Relaxed surfaces of Fe2Cu2Si (Cmcm)

Miller indices refer to the conventional cell with roughly a = 3.9 Å, b = 14.6 Å, c = 3.9 Å. A slab's termination, or an adsorbate's site, needn't be the most stable one. Unless it was free, the lattice is the bulk crystal's, which may come from another functional.

A (010) slab (4 Cu, 4 Fe and 2 Si atoms, net moment 9.2 μB), relaxed in RPBE:
10
Lattice="4.1013 0 0 0 4.1024 0 0 0 19.8114" pbc="T T F"
Cu 0 1.026 7.08
Cu 2.051 3.077 7.079
Si 2.051 1.026 8.484
Fe 0 3.077 8.562
Fe 0 1.026 9.906
Fe 2.051 3.077 9.906
Fe 2.051 1.026 11.249
Si 0 3.077 11.327
Cu 0 1.026 12.732
Cu 2.051 3.077 12.732

A (010) slab with H added as an adsorbate (8 Cu, 8 Fe, 1 H and 4 Si atoms, net moment 18.6 μB), relaxed in RPBE with the first 12 atoms held:
21
Lattice="4.1013 4.1024 0 -4.1013 4.1024 0 0 0 19.8114" pbc="T T F"
Cu 0 1.026 5.83
Cu -2.051 3.077 5.829
Cu 2.051 3.077 5.829
Cu 0 5.128 5.83
Si -2.051 5.128 7.234
Si 2.051 5.128 7.234
Fe 0 3.077 7.312
Fe 0 7.179 7.312
Fe 0 1.026 8.656
Fe -2.051 3.077 8.656
Fe 2.051 3.077 8.656
Fe 0 5.128 8.656
Si 0 3.077 10.04
Fe 2.051 5.128 10.009
Si 0 7.179 10.04
Fe -2.051 5.128 10.05
Cu -0.032 1.026 11.475
Cu -2.051 3.045 11.475
Cu 2.051 3.108 11.475
Cu 0.032 5.128 11.475
H -2.051 5.128 11.854

A (010) slab with H added as an adsorbate (8 Cu, 8 Fe, 1 H and 4 Si atoms, net moment 18.6 μB), relaxed in RPBE with the first 12 atoms held:
21
Lattice="4.1013 4.1024 0 -4.1013 4.1024 0 0 0 19.8114" pbc="T T F"
Cu 0 1.026 5.83
Cu -2.051 3.077 5.829
Cu 2.051 3.077 5.829
Cu 0 5.128 5.83
Si -2.051 5.128 7.234
Si 2.051 5.128 7.234
Fe 0 3.077 7.312
Fe 0 7.179 7.312
Fe 0 1.026 8.656
Fe -2.051 3.077 8.656
Fe 2.051 3.077 8.656
Fe 0 5.128 8.656
Si 0.027 3.051 10.032
Fe 2.027 5.152 9.996
Fe -2.065 5.142 10.066
Si 0.012 7.168 10.05
Cu -0.094 1.01 11.467
Cu -2.011 3.065 11.485
Cu 2.068 3.17 11.467
Cu 0.012 5.089 11.485
H -1.779 4.858 11.882

A (010) slab with H added as an adsorbate (8 Cu, 8 Fe, 1 H and 4 Si atoms, net moment 18.6 μB), relaxed in RPBE with the first 12 atoms held:
21
Lattice="4.1013 4.1024 0 -4.1013 4.1024 0 0 0 19.8114" pbc="T T F"
Cu 0 1.026 5.83
Cu -2.051 3.077 5.829
Cu 2.051 3.077 5.829
Cu 0 5.128 5.83
Si -2.051 5.128 7.234
Si 2.051 5.128 7.234
Fe 0 3.077 7.312
Fe 0 7.179 7.312
Fe 0 1.026 8.656
Fe -2.051 3.077 8.656
Fe 2.051 3.077 8.656
Fe 0 5.128 8.656
Si -0.006 3.093 10.039
Fe 2.051 5.106 9.997
Si 0.006 7.196 10.039
Fe -2.051 5.114 10.057
Cu -0.043 1.048 11.473
Cu -2.051 2.985 11.464
Cu 2.051 3.09 11.482
Cu 0.043 5.15 11.473
H -2.051 5.368 11.86

A (010) slab with CH3 added as an adsorbate (1 C, 8 Cu, 8 Fe, 3 H and 4 Si atoms, net moment 18.5 μB), relaxed in RPBE with the first 12 atoms held:
24
Lattice="4.1013 4.1024 0 -4.1013 4.1024 0 0 0 19.8114" pbc="T T F"
Cu 0 1.026 5.83
Cu -2.051 3.077 5.829
Cu 2.051 3.077 5.829
Cu 0 5.128 5.83
Si -2.051 5.128 7.234
Si 2.051 5.128 7.234
Fe 0 3.077 7.312
Fe 0 7.179 7.312
Fe 0 1.026 8.656
Fe -2.051 3.077 8.656
Fe 2.051 3.077 8.656
Fe 0 5.128 8.656
Si -0.032 3.117 10.015
Fe -2.029 5.099 9.986
Fe 2.109 5.058 10.008
Si -0.064 7.253 10.107
Cu -2.092 2.978 11.401
Cu 0.085 5.189 11.404
Cu 0.066 1.179 11.558
Cu 1.909 2.978 11.578
C 1.267 1.932 13.296
H 0.377 1.325 13.584
H -1.964 5.502 13.694
H 1.129 2.889 13.823

A (010) slab with CH3 added as an adsorbate (1 C, 8 Cu, 8 Fe, 3 H and 4 Si atoms, net moment 18.5 μB), relaxed in RPBE with the first 12 atoms held:
24
Lattice="4.1013 4.1024 0 -4.1013 4.1024 0 0 0 19.8114" pbc="T T F"
Cu 0 1.026 5.83
Cu -2.051 3.077 5.829
Cu 2.051 3.077 5.829
Cu 0 5.128 5.83
Si -2.051 5.128 7.234
Si 2.051 5.128 7.234
Fe 0 3.077 7.312
Fe 0 7.179 7.312
Fe 0 1.026 8.656
Fe -2.051 3.077 8.656
Fe 2.051 3.077 8.656
Fe 0 5.128 8.656
Fe -2.02 5.128 9.993
Fe 2.119 5.128 10.004
Si -0.053 3.069 10.057
Si -0.053 7.187 10.057
Cu 0.105 5.128 11.417
Cu -2.154 3.051 11.464
Cu 1.947 3.102 11.464
Cu 0.116 1.026 11.596
C 0.985 1.026 13.424
H 1.574 1.912 13.701
H -2.527 4.241 13.701
H 0.05 1.026 14.008
